Relaxed structures from a DFT study of P substituting for Al at the coincidence interface of RuAl(110) with Si-terminated 3C-SiC(111)

They can include metastable forms and reference structures, such as a clean host or a free molecule. Learned potentials proposed many of the starting structures, and made any amorphous part.

A periodic cell (Al77C80PRu78Si80), relaxed in r2SCAN with the first 66 atoms held:
316
Lattice="-8.9482 8.4365 0 -5.9655 -12.6547 0 -0.5415 -0.1772 22.9711" pbc="T T T"
Si -8.289 -10.577 20.204
Si -5.266 -9.76 20.234
Si -10.53 -8.459 20.198
Si -4.512 -6.818 20.2
Si -12.781 -6.377 20.186
Si -9.772 -5.571 20.23
Si -6.78 -4.674 20.187
Si -14.988 -4.277 20.176
Si -3.815 -3.89 20.176
Si -11.979 -3.455 20.225
Si -9.026 -2.583 20.207
Si -6.049 -1.75 20.206
Si -3.044 -0.958 20.249
Si -11.249 -0.465 20.199
Si -8.294 0.38 20.213
Si -5.274 1.254 20.211
Si -10.504 2.497 20.154
Si -7.533 3.328 20.23
Si -9.776 5.386 20.202
Si -7.515 -7.658 20.253
C -7.003 -9.369 20.807
C -9.242 -7.257 20.842
C -3.278 -5.556 20.793
C -11.516 -5.171 20.834
C -8.513 -4.281 20.769
C -5.529 -3.414 20.829
C -2.553 -2.675 20.818
C -10.742 -2.168 20.755
C -12.961 -0.067 20.777
C -10.011 0.809 20.804
C -7.011 1.589 20.839
C -9.258 3.713 20.79
C -6.299 4.602 20.774
C -8.579 6.693 20.828
C -6.235 -6.356 20.936
C -13.73 -3.068 20.883
C -7.768 -1.312 20.882
C -4.812 -0.457 20.858
C -1.851 0.372 20.894
C -4.04 2.533 20.858
Ru -6.372 -0.106 22.499
Ru -6.388 -4.475 22.636
Ru -15.377 -4.432 22.608
Ru -3.488 -0.151 22.619
Ru -9.481 -8.559 22.699
Ru -6.478 -8.618 22.744
Ru -3.326 -4.41 22.695
Ru -9.369 -4.341 22.678
Ru -9.439 -0.077 22.74
Al -11.008 1.851 22.734
Al -10.937 -6.439 22.801
Ru -12.351 -4.352 22.76
Al -4.968 -2.362 22.795
Al -2.024 -2.256 22.817
Al -10.909 -2.214 22.808
Al -7.884 -2.237 22.832
Al -7.847 1.945 22.787
Ru -6.439 4.141 22.818
Al -7.944 6.161 22.79
Al -7.885 -10.7 22.891
Al -7.975 -6.51 22.857
Al -4.991 -6.472 22.894
Al -13.923 -2.303 22.874
Ru -12.575 -0.149 22.872
Al -4.851 2.02 22.853
Ru -9.382 3.953 22.886
Al -7.364 -4.181 1.832
Al -4.384 -4.2 1.837
Ru -5.877 -2.081 1.835
Ru -8.896 2.185 1.821
Ru -8.881 6.325 1.836
Ru -5.901 -10.542 1.909
Al -10.317 -8.408 1.906
Al -7.411 -8.406 1.863
Ru -11.855 -6.3 1.898
Ru -8.895 -6.267 1.89
Ru -5.913 -6.299 1.931
Al -13.355 -4.199 1.9
Al -10.399 -4.166 1.911
Ru -11.867 -2.055 1.89
Ru -8.866 -2.082 1.86
Ru -2.93 -2.06 1.863
Al -10.327 0.024 1.907
Al -7.371 0.031 1.86
Al -4.417 0.023 1.851
Al -1.392 0.004 1.89
Ru -11.863 2.108 1.904
Ru -5.875 2.131 1.854
Ru -2.891 2.099 1.906
Al -4.471 -8.417 1.986
Al -10.451 4.259 1.958
Al -7.346 4.252 1.99
Al -7.362 -10.536 4.033
Ru -8.859 -8.419 3.99
Ru -5.917 -8.417 4.021
Al -10.365 -6.298 4.011
Al -7.395 -6.294 4.01
Al -4.397 -6.305 4.039
Ru -14.835 -4.205 3.997
Ru -11.871 -4.19 3.999
Ru -8.868 -4.179 3.969
Ru -5.878 -4.184 3.963
Ru -2.939 -4.189 4.013
Al -13.352 -2.075 4.032
Al -10.368 -2.069 4.001
Al -7.379 -2.073 3.98
Al -4.391 -2.075 4.003
Al -1.416 -2.087 3.999
Ru -11.852 0.04 4.02
Ru -8.867 0.044 3.977
Ru -5.89 0.026 3.959
Ru -2.902 0.017 3.988
Al -10.36 2.144 4.014
Al -7.403 2.142 3.98
Al -4.399 2.128 4.005
Ru -8.892 4.246 4.003
Ru -5.872 4.241 3.999
Al -7.395 6.344 3.997
Al -10.356 -8.414 6.079
Al -7.372 -8.418 6.11
Al -4.403 -8.392 6.112
Ru -11.871 -6.291 6.107
Ru -8.858 -6.297 6.104
Ru -5.9 -6.295 6.137
Al -13.362 -4.182 6.109
Al -10.363 -4.182 6.051
Al -7.372 -4.182 6.053
Al -4.399 -4.19 6.133
Ru -11.857 -2.058 6.14
Ru -8.876 -2.069 6.102
Ru -5.888 -2.093 6.097
Al -10.358 0.046 6.104
Al -7.383 0.031 6.08
Al -4.392 0.013 6.067
Al -1.403 0.016 6.113
Ru -5.91 2.131 6.085
Ru -2.893 2.111 6.105
Ru -8.879 2.157 6.147
Al -7.384 4.246 6.072
Al -10.37 4.251 6.121
Ru -8.871 6.346 6.146
Ru -5.878 -10.52 6.164
Ru -2.881 -2.096 6.152
Ru -11.842 2.17 6.159
Ru -8.873 -4.188 8.121
Al -4.425 2.141 8.101
Al -7.383 -10.535 8.237
Ru -8.856 -8.422 8.169
Ru -5.88 -8.378 8.249
Al -10.335 -6.304 8.166
Al -4.405 -6.311 8.239
Ru -11.83 -4.184 8.168
Al -7.367 -2.083 8.171
Al -4.396 -2.082 8.168
Al -10.376 -2.038 8.223
Ru -5.857 0.009 8.163
Ru -2.915 -0.018 8.239
Ru -11.859 0.103 8.24
Ru -8.863 0.063 8.205
Al -7.353 2.142 8.248
Ru -8.853 4.275 8.235
Ru -5.91 4.272 8.163
Al -7.392 -6.309 8.267
Ru -14.841 -4.216 8.251
Ru -5.884 -4.246 8.264
Al -13.305 -2.06 8.28
Al -1.399 -2.085 8.324
Al -10.346 2.174 8.32
Al -7.377 6.387 8.291
Ru -2.927 -4.165 8.378
Al -10.378 -8.391 10.121
P -4.492 -4.179 10.079
Al -7.418 -8.476 10.203
Al -7.586 -4.151 10.197
Al -13.235 -4.103 10.185
Al -10.305 -4.091 10.181
Al -7.251 0.016 10.196
Al -10.4 0.116 10.233
Al -7.315 4.265 10.211
Al -4.397 -8.399 10.276
Ru -5.873 -2.203 10.285
Ru -8.855 -2.021 10.281
Al -4.427 -0.136 10.273
Al -1.468 0.057 10.256
Ru -5.699 2.093 10.333
Ru -2.988 2.095 10.322
Al -10.153 4.227 10.259
Ru -5.866 -10.506 10.355
Ru -11.786 -6.282 10.368
Ru -8.958 -6.312 10.382
Ru -11.789 -2.037 10.453
Ru -8.746 2.073 10.536
Ru -11.963 2.329 10.639
Ru -5.961 -6.067 10.717
Ru -8.816 6.546 10.791
Ru -2.911 -2.389 10.876
Si -10.409 2.4 12.523
Si -8.315 -10.545 12.596
Si -5.381 -9.763 12.577
Si -7.645 -7.571 12.632
Si -4.534 -6.821 12.601
Si -12.746 -6.398 12.562
Si -9.754 -5.535 12.573
Si -15.016 -4.207 12.627
Si -12.007 -3.301 12.611
Si -9.044 -2.544 12.61
Si -6.072 -1.659 12.576
Si -11.327 -0.591 12.63
Si -8.34 0.475 12.649
Si -5.363 1.319 12.627
Si -7.628 3.235 12.617
Si -10.589 -8.51 12.685
Si -6.798 -4.64 12.675
Si -3.866 -3.796 12.655
Si -3.128 -0.792 12.704
Si -9.82 5.427 12.679
C -3.301 -5.514 13.123
C -6.312 -6.365 13.198
C -11.521 -5.07 13.185
C -2.598 -2.532 13.223
C -8.534 6.71 13.18
C -7.092 -9.273 13.272
C -9.351 -7.223 13.32
C -8.534 -4.247 13.279
C -5.562 -3.379 13.281
C -13.765 -2.988 13.296
C -7.796 -1.257 13.261
C -4.847 -0.395 13.291
C -13.054 -0.072 13.258
C -1.832 0.414 13.283
C -10.089 0.737 13.299
C -9.333 3.75 13.302
C -6.367 4.563 13.259
C -10.738 -2.177 13.398
C -7.069 1.641 13.388
C -4.074 2.498 13.352
Si -3.309 -5.541 15.105
Si -11.527 -5.098 15.12
Si -8.547 6.701 15.137
Si -7.073 -9.298 15.164
Si -9.31 -7.216 15.193
Si -6.3 -6.374 15.152
Si -8.543 -4.251 15.163
Si -5.566 -3.397 15.164
Si -13.77 -2.989 15.168
Si -2.606 -2.556 15.167
Si -10.767 -2.16 15.223
Si -7.801 -1.282 15.161
Si -4.833 -0.423 15.178
Si -13.033 -0.058 15.152
Si -1.837 0.403 15.175
Si -10.052 0.773 15.171
Si -7.059 1.651 15.221
Si -4.069 2.501 15.213
Si -9.311 3.747 15.171
Si -6.33 4.585 15.157
C -5.046 -5.111 15.734
C -6.556 -10.996 15.791
C -8.786 -8.892 15.835
C -5.807 -8.057 15.79
C -11.05 -6.789 15.777
C -8.034 -5.953 15.78
C -13.272 -4.695 15.757
C -10.276 -3.864 15.814
C -7.291 -2.987 15.788
C -4.321 -2.132 15.785
C -12.519 -1.739 15.804
C -1.337 -1.312 15.761
C -9.523 -0.893 15.824
C -6.552 -0.039 15.832
C -3.562 0.801 15.825
C -11.787 1.216 15.762
C -8.811 2.058 15.801
C -5.809 2.916 15.824
C -11.051 4.179 15.752
C -8.062 5.013 15.776
Si -6.55 -10.999 17.682
Si -8.781 -8.889 17.714
Si -5.795 -8.067 17.695
Si -11.037 -6.794 17.676
Si -8.029 -5.959 17.687
Si -5.047 -5.119 17.651
Si -13.263 -4.691 17.664
Si -10.274 -3.857 17.702
Si -7.29 -2.993 17.679
Si -4.315 -2.151 17.685
Si -12.508 -1.738 17.691
Si -1.334 -1.322 17.68
Si -9.523 -0.888 17.693
Si -6.547 -0.036 17.709
Si -3.562 0.802 17.708
Si -11.773 1.209 17.662
Si -8.789 2.055 17.683
Si -5.801 2.921 17.697
Si -11.038 4.167 17.661
Si -8.049 5.003 17.678
C -8.279 -10.595 18.324
C -5.289 -9.769 18.319
C -10.519 -8.472 18.304
C -7.513 -7.633 18.34
C -4.552 -6.799 18.299
C -12.781 -6.379 18.293
C -9.772 -5.552 18.32
C -6.773 -4.696 18.286
C -15.008 -4.266 18.288
C -3.818 -3.849 18.276
C -12.019 -3.443 18.31
C -9.011 -2.584 18.312
C -6.04 -1.733 18.32
C -3.066 -0.901 18.336
C -11.257 -0.472 18.288
C -8.279 0.369 18.323
C -5.288 1.23 18.327
C -10.528 2.473 18.271
C -7.537 3.309 18.313
C -9.784 5.421 18.289

A periodic cell (Al77C80PRu78Si80), relaxed in r2SCAN with the first 66 atoms held:
316
Lattice="-8.9482 8.4365 0 -5.9655 -12.6547 0 -0.5415 -0.1772 22.9711" pbc="T T T"
Si -8.289 -10.577 20.204
Si -5.266 -9.76 20.234
Si -10.53 -8.459 20.198
Si -4.512 -6.818 20.2
Si -12.781 -6.377 20.186
Si -9.772 -5.571 20.23
Si -6.78 -4.674 20.187
Si -14.988 -4.277 20.176
Si -3.815 -3.89 20.176
Si -11.979 -3.455 20.225
Si -9.026 -2.583 20.207
Si -6.049 -1.75 20.206
Si -3.044 -0.958 20.249
Si -11.249 -0.465 20.199
Si -8.294 0.38 20.213
Si -5.274 1.254 20.211
Si -10.504 2.497 20.154
Si -7.533 3.328 20.23
Si -9.776 5.386 20.202
Si -7.515 -7.658 20.253
C -7.003 -9.369 20.807
C -9.242 -7.257 20.842
C -3.278 -5.556 20.793
C -11.516 -5.171 20.834
C -8.513 -4.281 20.769
C -5.529 -3.414 20.829
C -2.553 -2.675 20.818
C -10.742 -2.168 20.755
C -12.961 -0.067 20.777
C -10.011 0.809 20.804
C -7.011 1.589 20.839
C -9.258 3.713 20.79
C -6.299 4.602 20.774
C -8.579 6.693 20.828
C -6.235 -6.356 20.936
C -13.73 -3.068 20.883
C -7.768 -1.312 20.882
C -4.812 -0.457 20.858
C -1.851 0.372 20.894
C -4.04 2.533 20.858
Ru -6.372 -0.106 22.499
Ru -6.388 -4.475 22.636
Ru -15.377 -4.432 22.608
Ru -3.488 -0.151 22.619
Ru -9.481 -8.559 22.699
Ru -6.478 -8.618 22.744
Ru -3.326 -4.41 22.695
Ru -9.369 -4.341 22.678
Ru -9.439 -0.077 22.74
Al -11.008 1.851 22.734
Al -10.937 -6.439 22.801
Ru -12.351 -4.352 22.76
Al -4.968 -2.362 22.795
Al -2.024 -2.256 22.817
Al -10.909 -2.214 22.808
Al -7.884 -2.237 22.832
Al -7.847 1.945 22.787
Ru -6.439 4.141 22.818
Al -7.944 6.161 22.79
Al -7.885 -10.7 22.891
Al -7.975 -6.51 22.857
Al -4.991 -6.472 22.894
Al -13.923 -2.303 22.874
Ru -12.575 -0.149 22.872
Al -4.851 2.02 22.853
Ru -9.382 3.953 22.886
Al -7.362 -4.181 1.83
Al -4.381 -4.201 1.838
Ru -5.872 -2.082 1.834
Ru -8.893 2.184 1.823
Ru -8.877 6.325 1.838
Ru -5.896 -10.543 1.911
Al -10.314 -8.409 1.907
Al -7.407 -8.407 1.864
Ru -11.852 -6.3 1.899
Ru -8.891 -6.268 1.89
Ru -5.91 -6.3 1.931
Al -13.352 -4.2 1.9
Al -10.393 -4.167 1.912
Ru -11.865 -2.056 1.888
Ru -8.862 -2.082 1.857
Ru -2.924 -2.061 1.863
Al -10.323 0.023 1.908
Al -7.366 0.031 1.861
Al -4.412 0.023 1.851
Al -1.388 0.004 1.89
Ru -11.857 2.107 1.904
Ru -5.872 2.131 1.855
Ru -2.888 2.099 1.905
Al -4.467 -8.417 1.988
Al -10.443 4.258 1.956
Al -7.342 4.251 1.991
Al -7.355 -10.536 4.032
Ru -8.851 -8.42 3.989
Ru -5.906 -8.418 4.024
Al -10.361 -6.299 4.009
Al -7.386 -6.297 4.014
Al -4.383 -6.307 4.031
Ru -14.829 -4.207 3.997
Ru -11.864 -4.193 3.999
Ru -8.855 -4.181 3.971
Ru -5.874 -4.187 3.963
Ru -2.926 -4.192 4.006
Al -13.341 -2.079 4.037
Al -10.366 -2.074 3.988
Al -7.367 -2.074 3.976
Al -4.376 -2.078 3.996
Al -1.41 -2.089 4.005
Ru -11.842 0.036 4.021
Ru -8.859 0.041 3.978
Ru -5.879 0.025 3.961
Ru -2.893 0.018 3.989
Al -10.349 2.141 4.02
Al -7.397 2.14 3.982
Al -4.391 2.128 4.005
Ru -8.882 4.245 4.006
Ru -5.866 4.239 4.001
Al -7.387 6.342 4.003
Al -10.347 -8.413 6.083
Al -7.363 -8.417 6.109
Al -4.385 -8.404 6.119
Ru -11.86 -6.293 6.116
Ru -8.857 -6.295 6.099
Ru -5.866 -6.296 6.13
Al -13.351 -4.185 6.106
Al -10.344 -4.19 6.055
Al -7.361 -4.187 6.068
Al -4.385 -4.195 6.115
Ru -11.833 -2.066 6.147
Ru -8.879 -2.076 6.08
Ru -5.855 -2.097 6.085
Al -10.344 0.045 6.112
Al -7.367 0.028 6.076
Al -4.377 0.017 6.073
Al -1.397 0.016 6.116
Ru -5.9 2.133 6.086
Ru -2.881 2.114 6.107
Al -10.352 4.244 6.116
Al -7.372 4.245 6.083
Ru -5.868 -10.525 6.165
Ru -2.876 -2.091 6.157
Ru -11.835 2.153 6.158
Ru -8.861 2.15 6.156
Ru -8.862 6.345 6.152
Al -7.359 -2.037 8.065
Al -4.411 2.138 8.091
Al -7.376 -10.542 8.242
Ru -8.852 -8.42 8.178
Ru -5.87 -8.396 8.24
Al -7.368 -6.357 8.182
Al -10.316 -6.29 8.178
Ru -14.826 -4.218 8.246
Ru -11.809 -4.18 8.163
Ru -8.826 -4.184 8.184
Al -4.385 -2.131 8.233
Al -10.336 -2.046 8.25
Ru -8.838 0.043 8.217
Ru -5.836 0.011 8.166
Ru -2.904 -0.027 8.246
Ru -11.837 0.09 8.25
Ru -8.831 4.273 8.248
Ru -5.886 4.276 8.181
Al -4.398 -6.294 8.288
Ru -5.94 -4.243 8.272
Ru -2.868 -4.182 8.259
Al -13.289 -2.063 8.279
Al -1.385 -2.086 8.344
Al -10.322 2.149 8.326
Al -7.331 2.143 8.258
Al -7.358 6.386 8.302
Al -10.335 -8.335 10.148
P -7.459 -4.22 10.085
Al -7.411 -8.481 10.211
Al -4.403 -4.205 10.157
Al -13.227 -4.104 10.179
Al -10.332 -4.104 10.193
Al -7.25 0.042 10.202
Al -10.322 0.05 10.239
Al -10.232 4.205 10.229
Al -7.313 4.269 10.222
Al -4.404 -8.427 10.272
Ru -8.861 -6.189 10.35
Ru -8.717 -2.185 10.304
Ru -5.996 -2.16 10.252
Al -4.431 -0.153 10.28
Al -1.458 0.06 10.257
Ru -5.655 2.114 10.337
Ru -2.996 2.101 10.322
Ru -5.856 -10.521 10.358
Ru -11.766 -6.278 10.391
Ru -11.769 -2.045 10.454
Ru -8.731 2.081 10.541
Ru -5.996 -6.192 10.622
Ru -11.911 2.188 10.62
Ru -8.786 6.547 10.788
Ru -2.869 -2.29 10.855
Si -10.42 2.406 12.53
Si -8.324 -10.534 12.601
Si -5.39 -9.755 12.582
Si -7.647 -7.567 12.627
Si -4.565 -6.798 12.575
Si -12.759 -6.402 12.569
Si -9.762 -5.55 12.558
Si -6.808 -4.64 12.646
Si -15.022 -4.199 12.628
Si -3.871 -3.775 12.649
Si -12.014 -3.296 12.608
Si -9.077 -2.537 12.639
Si -6.092 -1.651 12.57
Si -11.344 -0.57 12.63
Si -5.369 1.324 12.633
Si -7.639 3.241 12.623
Si -10.603 -8.516 12.692
Si -3.135 -0.776 12.708
Si -8.348 0.493 12.653
Si -9.826 5.433 12.666
C -3.312 -5.506 13.125
C -6.331 -6.351 13.215
C -11.527 -5.071 13.173
C -2.604 -2.52 13.217
C -8.544 6.716 13.18
C -7.099 -9.268 13.277
C -9.36 -7.227 13.316
C -8.542 -4.247 13.255
C -5.584 -3.371 13.266
C -13.77 -2.982 13.295
C -7.817 -1.246 13.261
C -4.86 -0.394 13.288
C -13.07 -0.053 13.255
C -1.838 0.424 13.287
C -10.095 0.744 13.308
C -9.343 3.758 13.302
C -6.379 4.562 13.268
C -10.759 -2.164 13.403
C -7.074 1.649 13.393
C -4.082 2.498 13.364
Si -3.318 -5.539 15.101
Si -11.533 -5.099 15.116
Si -13.044 -0.05 15.149
Si -8.554 6.703 15.137
Si -7.078 -9.294 15.166
Si -9.318 -7.217 15.19
Si -6.314 -6.37 15.154
Si -8.55 -4.253 15.152
Si -5.58 -3.398 15.156
Si -13.776 -2.985 15.169
Si -2.609 -2.55 15.163
Si -10.78 -2.154 15.229
Si -7.813 -1.279 15.163
Si -4.842 -0.423 15.175
Si -1.842 0.408 15.177
Si -10.06 0.777 15.177
Si -7.065 1.655 15.225
Si -4.076 2.501 15.22
Si -9.32 3.751 15.171
Si -6.339 4.586 15.162
C -5.055 -5.107 15.733
C -6.561 -10.993 15.793
C -8.792 -8.891 15.838
C -5.815 -8.053 15.793
C -11.057 -6.788 15.777
C -8.047 -5.951 15.781
C -13.277 -4.693 15.754
C -10.282 -3.862 15.806
C -7.303 -2.986 15.783
C -4.329 -2.133 15.777
C -12.529 -1.732 15.806
C -1.342 -1.308 15.761
C -9.532 -0.89 15.829
C -6.56 -0.038 15.832
C -3.57 0.8 15.826
C -11.795 1.22 15.764
C -8.818 2.062 15.803
C -5.816 2.918 15.83
C -11.059 4.183 15.75
C -8.069 5.016 15.778
Si -5.052 -5.116 17.649
Si -6.553 -10.997 17.683
Si -8.785 -8.887 17.715
Si -5.8 -8.064 17.696
Si -11.042 -6.792 17.676
Si -8.036 -5.957 17.686
Si -13.266 -4.69 17.663
Si -10.277 -3.856 17.699
Si -7.295 -2.993 17.677
Si -4.32 -2.152 17.681
Si -12.514 -1.735 17.692
Si -1.337 -1.321 17.68
Si -9.528 -0.886 17.695
Si -6.552 -0.035 17.709
Si -3.566 0.801 17.708
Si -11.778 1.211 17.663
Si -8.793 2.057 17.684
Si -5.805 2.922 17.7
Si -11.043 4.169 17.659
Si -8.054 5.005 17.679
C -8.282 -10.595 18.325
C -5.293 -9.767 18.321
C -10.523 -8.471 18.305
C -7.518 -7.631 18.341
C -4.557 -6.796 18.3
C -12.784 -6.377 18.293
C -9.777 -5.551 18.32
C -6.778 -4.695 18.286
C -15.011 -4.264 18.288
C -3.822 -3.848 18.276
C -12.022 -3.441 18.308
C -9.015 -2.583 18.311
C -6.045 -1.733 18.319
C -3.07 -0.901 18.336
C -11.262 -0.47 18.29
C -8.283 0.37 18.323
C -5.292 1.23 18.328
C -10.532 2.475 18.271
C -7.541 3.31 18.314
C -9.788 5.422 18.29
